Relaxed structures from a DFT study of gaseous FeH(CO)4; name: tetracarbonylhydridoiron

They can include metastable forms and fragments. An ion may have rearranged or come apart. Learned potentials proposed many of the starting structures.

The neutral form of FeH(CO)4 (4 C, 1 Fe, 1 H and 4 O atoms, doublet), relaxed in ωB97X-D3(BJ):
10
pbc="F F F"
Fe 0.224 -0.021 0.195
H 1.58 0.42 -0.348
C -0.549 0.362 -1.426
O -0.98 0.613 -2.446
C -1.272 -0.599 1.074
O -2.21 -0.954 1.608
C 0.324 1.671 0.866
O 0.441 2.739 1.23
C 0.965 -1.633 -0.222
O 1.477 -2.598 -0.53

The cation of FeH(CO)4 (4 C, 1 Fe, 1 H and 4 O atoms, charge +1, singlet), relaxed in ωB97X-D3(BJ):
10
pbc="F F F"
Fe 0.324 -0.04 0.319
H 1.608 0.412 -0.3
C -0.382 0.353 -1.31
O -0.776 0.609 -2.329
C -1.324 -0.632 1.141
O -2.298 -0.969 1.579
C 0.262 1.771 0.828
O 0.287 2.86 1.086
C 0.939 -1.705 -0.304
O 1.36 -2.659 -0.711

The anion of FeH(CO)4 (4 C, 1 Fe, 1 H and 4 O atoms, charge -1, singlet), relaxed in ωB97X-D3(BJ):
10
pbc="F F F"
Fe 0.081 0.035 -0.044
H 1.327 0.58 -0.741
C -0.657 0.474 -1.58
O -1.104 0.776 -2.605
C -1.36 -0.597 0.761
O -2.302 -1.012 1.287
C 0.461 1.331 1.085
O 0.747 2.195 1.8
C 1.064 -1.423 0.012
O 1.743 -2.36 0.027
